Relaxed point defects in K2TeSe2 (Cmc21)

Each is one defect in a periodic cell, named by the atoms that it adds and removes. Nearby atoms may have rearranged, and its site needn't be the most stable one. Unless it was free, the lattice is the bulk crystal's, which may come from another functional.

One Te vacancy (K24Se24Te11), relaxed in r2SCAN+rVV10:
59
Lattice="0 -10.4181 0 11.7135 15.6272 0 11.7135 15.6272 15.3897" pbc="T T T"
K 3.921 -4.405 0.037
K 7.793 0.804 0.037
K 11.713 6.016 0.086
Te 3.912 2.259 1.062
Te 7.801 7.468 1.062
Te 11.713 12.709 1.067
K 3.92 -1.093 1.563
K 7.794 4.116 1.563
K 11.713 9.307 1.704
Se 9.764 12.035 2.64
Se 13.662 12.035 2.64
Se 5.848 1.551 2.667
Se 5.865 6.76 2.667
Se 9.726 6.845 2.654
Se 13.701 17.263 2.654
K 3.762 4.321 3.866
K 7.952 9.53 3.866
K 11.713 14.844 3.878
Te 3.989 -2.354 4.895
Te 7.725 2.855 4.895
K 11.713 11.517 5.34
K 7.872 6.241 5.408
K 15.555 16.659 5.408
Se 10.494 8.718 6.43
Se 12.933 8.718 6.43
Se 5.94 -1.613 6.46
Se 5.773 3.596 6.46
Se 9.688 3.555 6.48
Se 13.739 13.973 6.48
K 8.002 0.73 7.703
K 15.425 11.148 7.703
K 11.713 5.96 7.762
Te 7.895 7.539 8.771
Te 11.713 12.716 8.755
Te 15.532 17.957 8.771
K 7.778 4.131 9.212
K 15.649 14.549 9.212
K 11.713 9.345 9.406
Se 17.537 17.232 10.222
Se 17.603 22.441 10.222
Se 9.753 6.786 10.404
Se 9.783 12.039 10.36
Se 13.644 12.039 10.36
Se 13.674 17.204 10.404
K 11.713 14.755 11.596
K 15.617 19.998 11.597
K 19.523 25.207 11.597
Te 15.607 13.296 12.586
Te 19.534 18.505 12.586
Te 11.713 8.061 12.671
K 11.713 11.442 13.134
K 15.638 16.666 13.102
K 19.503 21.875 13.102
Se 13.657 8.776 14.238
Se 13.687 13.973 14.187
Se 17.547 13.976 14.167
Se 17.593 19.185 14.167
Se 21.453 19.182 14.187
Se 21.484 24.403 14.238
